Relaxed point defects in Ga4SnSb2Te (I-4)

Each is one defect in a periodic cell, named by the atoms that it adds and removes. Nearby atoms may have rearranged, and its site needn't be the most stable one. Unless it was free, the lattice is the bulk crystal's, which may come from another functional.

One interstitial Te atom (Ga24Sb12Sn6Te7, charge -2), loosely relaxed in r2SCAN:
49
Lattice="3.0944 -9.2832 -6.1399 3.0944 9.2832 -6.1399 9.2832 -3.0944 6.1399" pbc="T T T"
Sb 6.138 3.094 -9.191
Sb 6.801 -2.967 -8.851
Ga 4.926 -4.296 -7.495
Ga 4.507 1.798 -7.462
Ga 8.026 -1.215 -7.384
Sb 12.344 -0.046 -6.179
Sb 6.143 -6.189 -6.121
Sn 9.304 -3.065 -6.092
Sn 3.126 -3.038 -6.103
Sb 6.129 0.117 -6.134
Ga 4.437 -7.756 -4.745
Ga 7.739 -4.636 -4.668
Ga 7.81 1.516 -4.682
Ga 4.559 4.775 -4.685
Ga 10.837 -1.582 -4.602
Ga 4.641 -1.522 -4.63
Ga 14.142 -4.997 -4.265
Te 6.036 3.017 -3.241
Te 12.332 3.041 -3.154
Te 6.27 -9.125 -3.135
Sb 9.3 -6.039 -3.095
Te 6.204 -3.075 -3.05
Sb 3.123 -0.089 -3.066
Sb 9.283 -0.006 -3.097
Te 12.469 -3.068 -2.973
Ga 7.399 4.783 -1.809
Ga 7.839 -7.61 -1.511
Ga 4.602 -4.691 -1.484
Ga 1.468 -1.507 -1.503
Ga 4.555 1.494 -1.486
Ga 10.848 -4.634 -1.441
Ga 7.774 -1.441 -1.449
Ga 10.59 1.646 -1.445
Ga 10.443 -11.307 -1.33
Sb 9.149 3.588 -0.368
Sn 6.184 -6.206 -0.056
Sb 3.093 -3.043 -0.065
Sb 9.27 -3.085 -0.003
Sn 6.276 0.169 -0.049
Sn 12.117 0.185 0.148
Sn 12.177 5.924 0.131
Ga 7.634 2.046 1.17
Ga 4.705 -1.399 1.311
Ga 10.91 -7.794 1.397
Ga 7.639 -4.625 1.411
Ga 10.831 -1.648 1.588
Te 9.993 1.872 2.372
Sb 5.98 -3.1 2.859
Te 9.473 -0.932 3.759

One interstitial Te atom (Ga24Sb12Sn6Te7, charge -1, atomic moments summing to 0.5 μB), loosely relaxed in r2SCAN:
49
Lattice="3.0944 -9.2832 -6.1399 3.0944 9.2832 -6.1399 9.2832 -3.0944 6.1399" pbc="T T T"
Sb 6.159 3.101 -9.2
Sb 6.618 -2.861 -9.025
Ga 4.925 -4.225 -7.485
Ga 7.958 -1.27 -7.479
Ga 4.556 1.751 -7.503
Sb 6.164 -6.137 -6.137
Sn 3.114 -3.009 -6.088
Sn 9.279 -3.023 -6.106
Sb 6.158 0.105 -6.134
Sn 15.323 -3.307 -6.024
Ga 4.472 -7.715 -4.759
Ga 7.754 -4.609 -4.668
Ga 7.795 1.545 -4.663
Ga 4.559 4.746 -4.665
Ga 4.67 -1.522 -4.636
Ga 10.799 -1.517 -4.627
Ga 13.912 -4.951 -4.459
Te 6.088 3.084 -3.158
Te 6.269 -9.118 -3.134
Sb 9.278 -6.035 -3.084
Sb 3.173 -0.097 -3.055
Sb 9.273 0.013 -3.074
Te 12.347 3.057 -3.125
Te 6.211 -3.076 -3.047
Te 12.413 -3.053 -3.022
Ga 7.508 4.869 -1.734
Ga 7.82 -7.598 -1.493
Ga 4.61 -4.689 -1.476
Ga 10.841 -4.633 -1.451
Ga 1.505 -1.503 -1.487
Ga 4.569 1.522 -1.476
Ga 7.769 -1.449 -1.437
Ga 10.677 1.588 -1.437
Ga 10.479 -11.224 -1.32
Sb 9.125 3.417 -0.312
Sb 9.26 -9.284 -0.025
Sn 6.177 -6.196 -0.033
Sb 3.083 -3.073 -0.046
Sb 9.267 -3.097 -0.004
Sn 6.221 0.116 -0.048
Sn 12.188 0.108 0.136
Ga 7.554 1.931 1.244
Ga 4.67 -1.436 1.332
Ga 10.923 -7.771 1.421
Ga 7.652 -4.633 1.425
Ga 10.887 -1.714 1.554
Te 9.903 1.67 2.411
Sb 6.05 -3.068 2.88
Te 9.572 -0.962 3.777

One interstitial Sb atom (Ga24Sb13Sn6Te6, charge +1), loosely relaxed in r2SCAN:
49
Lattice="3.0944 -9.2832 -6.1399 3.0944 9.2832 -6.1399 9.2832 -3.0944 6.1399" pbc="T T T"
Sb 6.18 -3.032 -9.187
Ga 4.771 1.57 -7.663
Ga 7.728 -1.564 -7.578
Ga 4.704 -4.491 -7.528
Sn 3.247 3.232 -6.286
Sb 6.183 -6.181 -6.173
Sn 3.103 -9.265 -6.127
Sn 9.25 -3.081 -6.118
Sn 3.109 -3.022 -6.104
Sb 6.175 -0.033 -6.081
Sb 12.337 0.045 -6.115
Sn 9.252 3.092 -6.111
Sb 6.164 6.194 -6.114
Ga 4.575 -7.664 -4.689
Ga 13.983 -4.654 -4.7
Ga 7.7 -4.613 -4.688
Ga 10.735 -1.495 -4.679
Ga 7.753 1.542 -4.642
Ga 4.587 4.707 -4.572
Ga 4.538 -1.49 -4.51
Te 6.156 -9.225 -3.055
Sb 3.115 -6.116 -3.107
Sb 9.152 -6.097 -3.083
Te 6.121 -3.138 -3.077
Te 12.395 -3.057 -3.115
Sb 9.272 0.02 -3.058
Sb 2.991 0.103 -3.079
Te 6.17 3.111 -3.038
Sb 9.224 6.241 -3.019
Ga 10.858 -4.735 -1.554
Ga 7.63 -1.472 -1.524
Ga 4.578 1.486 -1.484
Ga 10.811 1.599 -1.537
Ga 10.748 -10.898 -1.373
Ga 7.725 -7.651 -1.445
Ga 4.595 -4.696 -1.413
Ga 1.595 -1.445 -1.431
Ga 7.721 4.72 -1.422
Sb 9.093 -3.232 -0.128
Sn 6.126 0.025 0.006
Sb 9.255 3.109 0.012
Ga 11.979 -2.745 0.286
Sb 9.836 -0.582 0.65
Ga 10.86 -7.693 1.455
Ga 4.651 -1.536 1.495
Ga 7.527 1.678 1.479
Ga 7.57 -4.616 1.569
Te 9.295 -6.095 3.06
Te 9.067 0.233 3.286

One interstitial Sb atom (Ga24Sb13Sn6Te6, charge +3), relaxed in r2SCAN:
49
Lattice="3.0944 -9.2832 -6.1399 3.0944 9.2832 -6.1399 9.2832 -3.0944 6.1399" pbc="T T T"
Sb 6.214 -3.067 -9.164
Sb 6.18 3.085 -9.203
Ga 4.696 -4.579 -7.604
Ga 7.771 -1.575 -7.596
Ga 4.684 1.529 -7.645
Sn 3.167 3.084 -6.164
Sn 3.101 -9.272 -6.137
Sb 6.156 -6.224 -6.142
Sn 9.274 -3.102 -6.119
Sb 6.221 -0.002 -6.136
Sn 9.278 3.091 -6.128
Sb 6.189 6.167 -6.12
Ga 4.582 -1.543 -4.75
Ga 7.74 -4.667 -4.715
Ga 10.826 -1.579 -4.689
Ga 7.751 1.578 -4.655
Ga 4.576 -7.735 -4.639
Ga 14.049 -4.675 -4.649
Ga 4.551 4.72 -4.629
Te 6.053 -3.202 -3.169
Te 6.217 -9.281 -3.082
Te 12.399 -3.121 -3.09
Sb 9.33 0.024 -3.114
Te 6.164 3.119 -3.071
Sb 9.142 -6.074 -2.973
Sb 3.246 -0.108 -2.97
Sb 9.288 6.179 -3.022
Ga 7.563 -1.627 -1.649
Ga 11.03 1.658 -1.639
Ga 10.852 -4.681 -1.493
Ga 4.654 1.565 -1.462
Ga 7.713 4.694 -1.466
Ga 10.774 -10.906 -1.411
Ga 7.711 -7.712 -1.421
Ga 4.571 -4.747 -1.419
Ga 1.598 -1.479 -1.394
Sb 9.278 -9.265 0.009
Sn 12.372 -6.21 -0.046
Sb 9.265 -3.106 -0.024
Sn 6.141 -0.002 0.014
Sb 9.293 -0.012 -0.009
Sb 9.312 3.112 -0.016
Ga 10.931 -7.784 1.435
Ga 7.623 -4.595 1.483
Ga 4.702 -1.63 1.52
Ga 11.078 -1.744 1.56
Ga 7.49 1.752 1.561
Te 9.428 -6.058 2.962
Te 9.253 0.007 3.111

One interstitial Sb atom (Ga24Sb13Sn6Te6, charge -1), relaxed in r2SCAN:
49
Lattice="3.0944 -9.2832 -6.1399 3.0944 9.2832 -6.1399 9.2832 -3.0944 6.1399" pbc="T T T"
Sb 5.981 -2.921 -9.23
Te 9.289 -0.075 -9.224
Ga 4.686 -4.657 -7.64
Ga 7.781 -1.735 -7.591
Ga 4.749 1.551 -7.579
Sb 6.292 -6.268 -6.239
Sb 6.225 -0.112 -6.171
Sb 12.363 -0.045 -6.156
Sn 3.124 -3.199 -6.146
Sn 9.419 -3.205 -6.125
Ga 4.173 4.958 -5.024
Ga 7.806 1.455 -4.806
Ga 4.652 -7.732 -4.741
Ga 7.836 -4.726 -4.708
Ga 4.599 -1.601 -4.698
Ga 13.922 -4.447 -4.626
Ga 10.802 -1.574 -4.644
Sb 9.253 -0.09 -3.161
Sb 3.124 -6.259 -3.113
Sb 9.332 -6.268 -3.112
Te 6.202 -3.178 -3.101
Sb 3.148 -0.026 -3.134
Te 12.376 3.029 -3.098
Te 12.326 -3.053 -3.008
Sb 9.318 5.991 -2.952
Te 5.38 4.579 -2.823
Sb 6.862 2.307 -2.541
Ga 1.582 -1.462 -1.564
Ga 10.782 1.376 -1.553
Ga 10.806 -10.93 -1.47
Ga 7.767 -7.721 -1.509
Ga 10.827 -4.803 -1.451
Ga 4.594 -4.735 -1.496
Ga 7.767 -1.571 -1.454
Ga 4.711 1.21 -1.365
Ga 8.001 4.442 -1.224
Sn 6.199 -6.224 -0.068
Sb 3.049 -3.082 -0.119
Sn 12.346 -0.081 -0.115
Sb 9.312 -3.18 -0.004
Sn 0.034 0.001 -0.05
Sn 6.173 -0.275 0.175
Sb 9.544 2.942 0.217
Ga 10.92 -1.61 1.427
Ga 7.72 1.452 1.446
Ga 10.883 -7.825 1.456
Ga 7.679 -4.692 1.456
Ga 4.665 -1.83 1.613
Te 9.307 -0.091 3.063

One interstitial Sb atom (Ga24Sb13Sn6Te6, charge -3), relaxed in r2SCAN:
49
Lattice="3.0944 -9.2832 -6.1399 3.0944 9.2832 -6.1399 9.2832 -3.0944 6.1399" pbc="T T T"
Sb 6.253 -3.07 -9.143
Ga 4.69 1.64 -7.594
Ga 7.757 -1.562 -7.528
Ga 4.86 -4.564 -7.447
Sn 9.369 -3.131 -6.192
Sb 6.071 6.059 -6.152
Sb 6.352 -6.218 -6.135
Sn 3.159 -3.155 -6.14
Sb 6.156 -0.012 -6.094
Sn 3.052 2.951 -6.028
Ga 4.667 -7.712 -4.732
Ga 7.808 -4.634 -4.679
Ga 10.836 -1.523 -4.729
Ga 7.848 1.525 -4.712
Ga 14.108 -4.59 -4.612
Ga 4.505 -1.544 -4.609
Ga 4.516 4.594 -4.63
Te 6.125 -3.204 -3.195
Te 6.209 -9.285 -3.096
Sb 3.114 -6.22 -3.134
Te 12.421 -3.086 -3.059
Sb 9.302 -0.059 -3.116
Te 12.254 2.936 -3.069
Te 6.412 3.26 -3.119
Sb 9.246 -6.067 -3
Sb 3.124 -0.163 -2.839
Ga 8.005 5.007 -1.692
Ga 1.453 -1.706 -1.557
Ga 7.749 -1.621 -1.608
Ga 10.977 -10.86 -1.514
Ga 7.785 -7.697 -1.481
Ga 4.589 -4.734 -1.489
Ga 10.9 -4.743 -1.429
Sn 5.425 -0.4 -1.046
Ga 5.615 2.159 -0.783
Ga 10.034 0.858 -0.698
Sb 9.366 -9.302 -0.063
Sb 9.435 3.392 -0.123
Sn 6.224 -6.175 -0.045
Sb 9.4 -3.124 -0.023
Sn 0.1 -0.041 -0.04
Sb 7.948 -0.143 0.804
Ga 7.284 2.402 0.947
Ga 4.631 -1.485 1.199
Ga 7.797 -4.658 1.409
Ga 10.859 -7.716 1.475
Ga 11.065 -1.838 1.624
Sb 6.378 -2.843 2.79
Te 9.674 -0.089 3.238

One interstitial Sb atom (Ga24Sb13Sn6Te6, charge +2, atomic moments summing to 0.6 μB), relaxed in r2SCAN:
49
Lattice="3.0944 -9.2832 -6.1399 3.0944 9.2832 -6.1399 9.2832 -3.0944 6.1399" pbc="T T T"
Sb 6.237 -3.072 -9.192
Sb 6.173 3.082 -9.226
Ga 4.69 -4.568 -7.639
Ga 7.766 -1.583 -7.594
Ga 4.705 1.54 -7.633
Sb 6.142 -6.229 -6.181
Sn 9.278 -3.098 -6.114
Sb 6.232 -0.008 -6.125
Sb 12.356 0.006 -6.129
Sn 3.2 3.063 -6.124
Sn 9.264 3.094 -6.127
Sb 6.194 6.165 -6.133
Ga 4.583 -1.564 -4.764
Ga 4.566 -7.731 -4.668
Ga 7.711 -4.667 -4.741
Ga 14.041 -4.673 -4.654
Ga 10.797 -1.563 -4.653
Ga 7.775 1.562 -4.631
Ga 4.604 4.698 -4.632
Te 6.046 -3.212 -3.196
Te 6.193 -9.271 -3.078
Te 12.399 -3.112 -3.077
Sb 9.123 -6.057 -2.984
Sb 3.256 -0.127 -2.973
Sb 9.337 0.034 -3.049
Te 6.186 3.109 -3.049
Sb 9.276 6.18 -3.046
Ga 7.538 -1.631 -1.578
Ga 11.076 1.672 -1.565
Ga 10.829 -4.672 -1.497
Ga 4.654 1.546 -1.47
Ga 7.736 4.705 -1.453
Ga 10.763 -10.912 -1.42
Ga 7.707 -7.704 -1.421
Ga 4.572 -4.749 -1.447
Ga 1.597 -1.494 -1.416
Sn 12.368 -6.207 -0.079
Sb 9.283 -3.092 0
Sn 6.125 0.014 0.041
Sb 9.313 -0.007 0.036
Sb 9.305 3.111 0.009
Ga 10.932 -7.78 1.409
Ga 7.632 -4.587 1.461
Ga 4.679 -1.611 1.514
Ga 11.115 -1.756 1.564
Ga 7.455 1.761 1.553
Te 9.431 -6.053 2.922
Te 9.232 0.015 3.102
Sn 9.288 -3.096 6.124

One interstitial Sb atom (Ga24Sb13Sn6Te6, charge -2, atomic moments summing to 0.5 μB), loosely relaxed in r2SCAN:
49
Lattice="3.0944 -9.2832 -6.1399 3.0944 9.2832 -6.1399 9.2832 -3.0944 6.1399" pbc="T T T"
Sb 6.264 -3.064 -9.162
Ga 7.793 -1.565 -7.558
Ga 4.696 1.617 -7.613
Ga 4.81 -4.52 -7.505
Sn 9.38 -3.128 -6.19
Sb 6.052 6.036 -6.163
Sb 6.299 -6.159 -6.149
Sb 6.191 -0.014 -6.117
Sn 3.079 2.951 -6.046
Ga 10.391 -6.866 -5.158
Ga 4.654 -7.705 -4.753
Ga 7.799 -4.614 -4.667
Ga 4.562 -1.608 -4.694
Ga 10.826 -1.527 -4.705
Ga 7.85 1.52 -4.689
Ga 14.122 -4.6 -4.632
Ga 4.519 4.58 -4.617
Sb 3.093 -6.221 -3.151
Te 6.099 -3.216 -3.169
Te 6.219 -9.279 -3.136
Te 12.435 -3.095 -3.081
Sb 9.279 -0.076 -3.089
Te 12.246 2.96 -3.074
Te 6.407 3.256 -3.11
Sb 9.222 -6.053 -2.991
Sb 3.24 -0.278 -2.874
Ga 8.004 4.994 -1.688
Ga 1.469 -1.705 -1.576
Ga 7.696 -1.625 -1.61
Ga 10.927 -10.895 -1.484
Ga 7.776 -7.707 -1.481
Ga 4.566 -4.772 -1.482
Ga 10.866 -4.689 -1.455
Sn 5.448 -0.271 -0.935
Ga 10.058 0.851 -0.697
Ga 5.596 2.291 -0.74
Sn 0.107 -0.05 -0.057
Sb 9.442 3.376 -0.132
Sb 9.346 -9.302 -0.049
Sn 6.22 -6.187 -0.039
Sn 12.378 -6.24 -0.038
Sb 9.396 -3.075 -0.004
Sb 8.027 -0.118 0.892
Ga 4.591 -1.541 1.201
Ga 7.796 -4.647 1.391
Ga 10.839 -7.708 1.476
Ga 11.165 -1.845 1.655
Sb 6.353 -2.852 2.787
Te 9.697 -0.18 3.269

One interstitial Sn atom (Ga24Sb12Sn7Te6, charge +2), relaxed in r2SCAN:
49
Lattice="3.0944 -9.2832 -6.1399 3.0944 9.2832 -6.1399 9.2832 -3.0944 6.1399" pbc="T T T"
Sb 6.181 -3.069 -9.158
Ga 4.638 -4.592 -7.562
Ga 7.76 -1.566 -7.611
Ga 4.696 1.655 -7.603
Sb 6.193 0.006 -6.194
Sn 3.108 -9.208 -6.113
Sb 6.203 -6.171 -6.134
Sn 9.256 -3.107 -6.142
Sn 3.091 3.092 -6.13
Ga 4.633 -1.53 -4.713
Ga 10.749 -1.519 -4.718
Ga 7.786 1.526 -4.735
Ga 4.657 -7.704 -4.631
Ga 7.791 -4.658 -4.65
Ga 13.846 -4.482 -4.504
Ga 4.704 4.53 -4.508
Sb 9.182 -0.074 -3.166
Sb 3.237 0.134 -3.179
Te 6.23 -9.261 -3.052
Sb 3.122 -6.184 -3.087
Sb 9.294 -6.167 -3.063
Te 6.181 -3.083 -3.071
Sb 9.289 6.179 -3.054
Te 12.262 -2.971 -2.964
Te 6.307 3.022 -2.98
Ga 10.662 1.368 -1.562
Ga 10.783 -10.885 -1.471
Ga 4.653 -4.715 -1.483
Ga 1.775 -1.285 -1.541
Ga 7.793 -7.662 -1.449
Ga 10.763 -4.689 -1.413
Ga 7.72 -1.505 -1.45
Ga 4.653 1.512 -1.405
Ga 7.774 4.734 -1.428
Sb 9.29 -9.288 0.001
Sn 6.217 -6.184 -0.005
Sn 12.377 -6.153 -0.005
Sb 3.155 -3.113 0.03
Sb 9.257 -3.075 0.017
Sn 6.192 -0.012 0.021
Sn 12.394 3.146 -0.041
Sb 9.251 3.116 0.057
Ga 10.937 -7.79 1.421
Ga 7.661 -4.597 1.47
Ga 4.718 -1.548 1.523
Ga 10.83 -1.526 1.475
Ga 7.663 1.544 1.516
Te 9.345 -6.167 2.997
Te 9.278 0.003 3.101

One interstitial Sn atom (Ga24Sb12Sn7Te6, charge -2), relaxed in r2SCAN:
49
Lattice="3.0944 -9.2832 -6.1399 3.0944 9.2832 -6.1399 9.2832 -3.0944 6.1399" pbc="T T T"
Sb 5.968 -2.86 -9.224
Ga 4.655 -4.596 -7.647
Ga 7.82 -1.736 -7.608
Ga 4.758 1.587 -7.57
Sb 6.27 -6.208 -6.25
Sn 9.478 -3.198 -6.157
Sb 6.264 -0.078 -6.205
Ga 4.129 5.047 -5.017
Ga 7.736 1.568 -4.809
Ga 4.649 -7.678 -4.742
Ga 7.829 -4.653 -4.733
Ga 4.593 -1.521 -4.737
Ga 10.783 -1.519 -4.65
Ga 13.907 -4.378 -4.598
Sb 9.216 -0.018 -3.205
Te 6.205 -9.307 -3.096
Sb 3.114 -6.207 -3.114
Sb 9.33 -6.213 -3.143
Te 6.173 -3.119 -3.124
Sb 3.115 0.02 -3.15
Te 12.356 3.067 -3.112
Te 12.302 -2.977 -3.001
Sb 9.308 5.987 -2.919
Te 5.387 4.646 -2.846
Sn 6.824 2.342 -2.55
Ga 1.572 -1.424 -1.574
Ga 10.773 1.388 -1.569
Ga 10.802 -10.907 -1.476
Ga 7.779 -7.67 -1.53
Ga 4.59 -4.688 -1.493
Ga 10.786 -4.735 -1.46
Ga 7.735 -1.486 -1.481
Ga 4.678 1.298 -1.414
Ga 7.991 4.356 -1.252
Sn 6.198 -6.194 -0.086
Sb 3.042 -3.033 -0.111
Sn 12.363 -0.031 -0.108
Sb 9.269 -9.29 -0.031
Sn 12.377 -6.223 -0.019
Sb 9.271 -3.108 -0.021
Sn 0.033 0.041 -0.042
Sn 6.116 -0.205 0.146
Sb 9.595 2.968 0.239
Ga 10.874 -7.775 1.45
Ga 7.654 -4.643 1.442
Ga 10.895 -1.551 1.413
Ga 7.712 1.503 1.403
Ga 4.694 -1.807 1.626
Te 9.279 -0.042 3.055

One interstitial Sn atom (Ga24Sb12Sn7Te6, charge -4), loosely relaxed in r2SCAN:
49
Lattice="3.0944 -9.2832 -6.1399 3.0944 9.2832 -6.1399 9.2832 -3.0944 6.1399" pbc="T T T"
Sb 6.812 -2.858 -8.944
Ga 5.009 -4.285 -7.658
Ga 8.061 -1.215 -7.391
Ga 4.504 2.026 -7.372
Sb 6.168 -6.15 -6.165
Sn 3.224 -2.992 -6.221
Sb 6.156 0.16 -6.179
Sn 9.371 -3.026 -6.097
Sn 15.118 -3.524 -5.79
Ga 4.399 -7.752 -4.911
Ga 7.783 -4.611 -4.709
Ga 4.678 -1.484 -4.675
Ga 7.799 1.558 -4.696
Ga 4.603 4.844 -4.659
Ga 10.841 -1.467 -4.603
Ga 13.759 -5.149 -4.006
Te 6.031 3.026 -3.265
Te 6.288 -9.09 -3.151
Sb 9.085 6.191 -3.229
Sb 3.101 -6.174 -3.137
Sb 9.324 -6.035 -3.143
Te 6.229 -3.058 -3.099
Sb 9.245 0.057 -3.106
Sb 3.129 -0.157 -3.036
Te 12.407 -2.861 -2.921
Ga 7.452 4.732 -1.751
Ga 4.629 -4.68 -1.553
Ga 7.852 -7.561 -1.534
Ga 10.87 -4.597 -1.499
Ga 7.75 -1.409 -1.471
Ga 4.536 1.509 -1.514
Ga 1.363 -1.479 -1.442
Ga 10.586 1.657 -1.446
Ga 10.444 -11.334 -1.228
Sb 9.121 3.471 -0.255
Sb 9.289 -9.253 -0.059
Sn 6.191 -6.171 -0.064
Sb 9.252 -3.081 -0.052
Sb 3.103 -3.043 -0.111
Sn 6.219 0.165 -0.075
Sn 11.984 0.347 0.351
Ga 11.027 -7.732 1.321
Ga 4.697 -1.423 1.324
Ga 7.673 1.833 1.289
Ga 7.638 -4.594 1.428
Ga 10.905 -1.751 1.527
Sn 9.955 1.339 2.39
Te 9.24 -6.25 2.95
Te 9.58 -1.186 3.822

One interstitial Sn atom (Ga24Sb12Sn7Te6, charge +1, atomic moments summing to 0.5 μB), relaxed in r2SCAN:
49
Lattice="3.0944 -9.2832 -6.1399 3.0944 9.2832 -6.1399 9.2832 -3.0944 6.1399" pbc="T T T"
Sn 6.173 0.047 -12.217
Sb 6.154 -3.076 -9.174
Ga 4.637 -4.605 -7.585
Ga 7.729 -1.58 -7.619
Ga 4.69 1.696 -7.596
Sb 6.209 -6.175 -6.151
Sn 9.28 -3.091 -6.17
Sb 6.193 0.024 -6.201
Sn 3.132 3.116 -6.057
Sb 6.235 6.148 -6.092
Ga 7.808 -4.646 -4.683
Ga 4.626 -1.509 -4.723
Ga 10.742 -1.481 -4.731
Ga 7.811 1.52 -4.737
Ga 4.641 -7.698 -4.647
Ga 13.825 -4.448 -4.386
Ga 4.752 4.534 -4.385
Sb 9.2 -0.055 -3.158
Te 6.209 -9.276 -3.067
Sb 3.11 -6.154 -3.112
Sb 9.286 -6.163 -3.076
Te 6.193 -3.075 -3.098
Sb 3.201 0.087 -3.142
Te 12.204 -2.876 -2.954
Te 6.387 2.948 -2.956
Ga 10.791 -10.913 -1.472
Ga 7.778 -7.667 -1.469
Ga 4.634 -4.695 -1.497
Ga 7.727 -1.496 -1.463
Ga 1.706 -1.354 -1.511
Ga 10.698 1.382 -1.541
Ga 10.772 -4.67 -1.444
Ga 4.658 1.489 -1.414
Ga 7.803 4.721 -1.429
Sb 9.296 -9.284 -0.032
Sn 6.199 -6.177 -0.037
Sn 12.394 -6.141 -0.045
Sb 9.265 -3.07 -0.002
Sn 6.195 -0.019 0.031
Sn 12.342 3.102 0.028
Sb 9.271 3.142 0.109
Ga 10.931 -7.759 1.379
Ga 7.682 -4.614 1.428
Ga 4.717 -1.568 1.513
Ga 10.85 -1.543 1.475
Ga 7.669 1.551 1.514
Te 9.334 -6.178 2.948
Sb 6.215 -3.128 3.065
Te 9.277 -0.013 3.095

One interstitial Sn atom (Ga24Sb12Sn7Te6, charge -1, atomic moments summing to 0.5 μB), loosely relaxed in r2SCAN:
49
Lattice="3.0944 -9.2832 -6.1399 3.0944 9.2832 -6.1399 9.2832 -3.0944 6.1399" pbc="T T T"
Sb 6.089 -2.952 -9.209
Sb 6.103 3.118 -9.128
Ga 4.598 -4.542 -7.603
Ga 7.838 -1.735 -7.614
Ga 4.692 1.517 -7.539
Sn 9.442 -3.279 -6.234
Sb 6.261 -0.135 -6.21
Sb 6 -6.176 -6.007
Ga 4.266 4.878 -4.928
Ga 10.867 -1.647 -4.771
Ga 7.816 1.423 -4.826
Ga 7.808 -4.684 -4.73
Ga 4.592 -1.551 -4.715
Ga 14.031 -4.456 -4.569
Ga 4.471 -7.699 -4.539
Sb 9.389 -0.117 -3.286
Sb 3.02 -0.041 -3.164
Te 6.188 -9.257 -3.06
Sb 9.317 -6.192 -3.121
Te 6.185 -3.123 -3.119
Te 12.341 3.105 -3.085
Te 12.359 -3.072 -3.038
Te 4.982 3.833 -2.644
Sn 7.236 2.255 -2.463
Ga 7.773 -1.451 -1.603
Ga 10.811 1.387 -1.581
Ga 10.862 -10.863 -1.511
Ga 7.809 -7.667 -1.494
Ga 10.745 -4.68 -1.455
Ga 1.568 -1.499 -1.481
Ga 4.291 1.512 -1.459
Ga 4.62 -4.699 -1.442
Ga 8.097 4.53 -1.38
Sn 6.242 0.182 -0.215
Sn 12.336 -0.07 -0.091
Sb 9.318 -9.3 -0.038
Sn 6.215 -6.216 -0.042
Sn 12.31 -6.172 -0.002
Sb 9.21 -3.061 -0.045
Sb 3.113 -3.05 -0.007
Sn 0.038 0.049 -0.026
Sb 9.638 3.071 0.148
Ga 7.637 -4.6 1.444
Ga 10.836 -1.555 1.421
Ga 4.769 -1.45 1.41
Ga 7.77 1.658 1.375
Ga 10.848 -7.75 1.484
Te 9.285 0.026 3.028
Sb 6.215 -3.065 3.061

One interstitial Sn atom (Ga24Sb12Sn7Te6, charge -3, atomic moments summing to 0.5 μB), loosely relaxed in r2SCAN:
49
Lattice="3.0944 -9.2832 -6.1399 3.0944 9.2832 -6.1399 9.2832 -3.0944 6.1399" pbc="T T T"
Sb 6.639 -2.835 -8.983
Ga 4.903 -4.276 -7.622
Ga 7.971 -1.248 -7.457
Ga 4.468 1.956 -7.418
Sb 6.149 -6.128 -6.188
Sn 3.174 -2.987 -6.162
Sb 6.144 0.159 -6.173
Sn 9.317 -2.993 -6.101
Sn 15.247 -3.377 -5.886
Ga 4.46 -7.699 -4.822
Ga 7.766 -4.615 -4.715
Ga 4.683 -1.495 -4.67
Ga 7.785 1.565 -4.686
Ga 10.825 -1.477 -4.607
Ga 4.583 4.798 -4.613
Ga 13.83 -4.995 -4.325
Te 6.095 3.079 -3.174
Te 6.278 -9.101 -3.134
Sb 3.094 -6.168 -3.099
Sb 9.28 -6.055 -3.14
Te 6.219 -3.065 -3.095
Sb 9.264 0.048 -3.092
Te 12.401 -2.961 -2.979
Sb 3.183 -0.15 -3.029
Ga 7.53 4.827 -1.685
Ga 7.833 -7.569 -1.508
Ga 4.631 -4.672 -1.531
Ga 10.844 -4.643 -1.511
Ga 7.751 -1.42 -1.466
Ga 4.556 1.521 -1.488
Ga 10.65 1.636 -1.453
Ga 1.449 -1.492 -1.428
Ga 10.519 -11.243 -1.267
Sb 9.072 3.354 -0.245
Sb 3.092 -3.079 -0.057
Sb 9.245 -3.12 -0.078
Sn 6.209 0.133 -0.052
Sb 9.288 -9.248 -0.031
Sn 6.183 -6.169 -0.044
Sn 11.997 0.292 0.35
Ga 4.685 -1.446 1.343
Ga 11 -7.731 1.37
Ga 7.644 -4.598 1.439
Ga 7.64 1.775 1.357
Ga 10.926 -1.829 1.489
Sn 9.967 1.369 2.365
Sb 6.035 -3.071 2.931
Te 9.267 -6.218 2.983
Te 9.613 -1.14 3.71

One interstitial Ga atom (Ga25Sb12Sn6Te6, charge +1), relaxed in r2SCAN:
49
Lattice="3.0944 -9.2832 -6.1399 3.0944 9.2832 -6.1399 9.2832 -3.0944 6.1399" pbc="T T T"
Sb 6.208 -3.082 -9.205
Sb 6.181 3.091 -9.21
Ga 4.691 -4.579 -7.607
Ga 7.737 -1.598 -7.597
Ga 4.668 1.572 -7.615
Sn 3.123 3.085 -6.152
Sn 3.095 -9.283 -6.137
Sb 6.174 -6.213 -6.145
Sn 9.275 -3.105 -6.134
Sb 6.197 -0.012 -6.142
Sn 9.265 3.1 -6.123
Sb 6.193 6.168 -6.127
Ga 4.574 -7.723 -4.66
Ga 7.755 -4.665 -4.692
Ga 13.999 -4.674 -4.671
Ga 4.578 -1.55 -4.707
Ga 10.793 -1.544 -4.698
Ga 7.769 1.541 -4.67
Ga 4.573 4.676 -4.656
Te 6.198 -9.282 -3.073
Te 6.113 -3.159 -3.128
Te 12.381 -3.103 -3.082
Sb 9.309 0.011 -3.108
Te 6.175 3.095 -3.062
Sb 9.293 6.187 -3.051
Sb 9.186 -6.118 -3.001
Sb 3.198 -0.074 -2.992
Ga 7.679 -1.552 -1.569
Ga 10.926 1.578 -1.573
Ga 4.594 -4.726 -1.45
Ga 10.818 -4.685 -1.471
Ga 7.739 4.699 -1.462
Ga 10.805 -10.89 -1.439
Ga 7.718 -7.694 -1.42
Ga 1.589 -1.489 -1.415
Ga 4.651 1.516 -1.436
Sb 9.288 -9.275 -0.001
Sn 12.383 -6.196 -0.047
Sb 9.287 -3.083 -0.009
Sn 6.186 -0.005 0.011
Ga 9.306 0.001 0.029
Sb 9.288 3.092 -0.014
Ga 10.922 -7.761 1.438
Ga 7.659 -4.595 1.459
Ga 11.017 -1.68 1.536
Ga 4.707 -1.595 1.487
Ga 7.559 1.681 1.533
Te 9.374 -6.105 3
Te 9.279 0.005 3.092
